Relaxed surfaces of CoIr2SeS3 (R-3m)

Miller indices refer to the conventional cell with roughly a = 7.0 Å, c = 17.3 Å. A slab's termination, or an adsorbate's site, needn't be the most stable one. Unless it was free, the lattice is the bulk crystal's, which may come from another functional.

A (0001) slab (4 Co, 8 Ir, 12 S and 4 Se atoms, net moment 0.4 μB), relaxed in r2SCAN+rVV10 with the first 11 atoms held:
28
Lattice="7.0403 0 0 -3.5202 6.0971 0 0 0 24.9103" pbc="T T F"
Se 0 0 11.442
S -1.59 3.147 11.385
S 1.59 3.147 11.385
S 0 5.901 11.385
Co 3.52 2.032 11.997
Ir 0 4.065 12.914
Co 0 0 13.831
Se 3.52 2.032 14.386
S 0 2.229 14.443
S -1.59 4.983 14.443
S 1.59 4.983 14.443
Co 3.52 2.032 7.975
Ir 0 0 8.253
Se 0 4.065 8.572
S 1.833 1.058 8.772
S 5.208 1.058 8.772
S 3.52 3.981 8.772
Ir 0 2.05 10.024
Ir -1.744 5.072 10.024
Ir 1.744 5.072 10.024
Ir 3.52 0.007 15.856
Ir 1.766 3.045 15.856
Ir 5.275 3.045 15.856
Co 0 0 16.496
S 1.844 1.065 17.077
S 5.196 1.065 17.077
S 3.52 3.968 17.077
Se 0 4.065 17.253

A (01-12) slab (6 Co, 12 Ir, 18 S and 6 Se atoms, net moment 0.1 μB), relaxed in r2SCAN+rVV10 with the first 14 atoms held:
42
Lattice="7.0448 0 0 0 7.0403 0 0 0 28.0083" pbc="T T F"
S 3.721 3.52 12.14
Ir 5.295 1.76 12.248
Se 7.028 3.52 12.228
Ir 5.295 5.28 12.248
Se 3.561 0 12.267
S 6.869 0 12.356
Co 1.935 3.52 13.607
S 5.28 1.59 14.605
S 5.28 5.45 14.605
Ir 0.013 0 14.738
Ir 3.536 0 14.738
S 1.792 1.59 14.87
S 1.792 5.45 14.87
Co 5.136 3.52 15.869
Se 0.047 3.52 7.193
Se 3.461 0 7.264
S 3.32 3.52 7.371
S 0.219 0 7.468
Ir 1.756 1.737 7.464
Ir 1.756 5.303 7.464
Co 5.386 0 8.653
S 1.817 1.927 9.691
Ir 0.1 3.52 9.735
S 1.817 5.113 9.691
Ir 3.53 3.52 9.772
S 5.338 1.932 9.888
S 5.338 5.108 9.888
Co 1.563 0 10.917
S 0.133 0 17.149
Se 3.551 0 17.248
Ir 1.793 1.836 17.201
S 3.363 3.52 17.246
Ir 1.793 5.205 17.201
Se 0.034 3.52 17.267
Co 5.485 0 18.635
Co 1.634 0 18.984
Ir 3.582 3.52 19.479
S 1.747 2.016 19.745
S 5.281 1.955 19.734
Ir 6.99 3.52 19.661
S 1.747 5.024 19.745
S 5.281 5.086 19.734
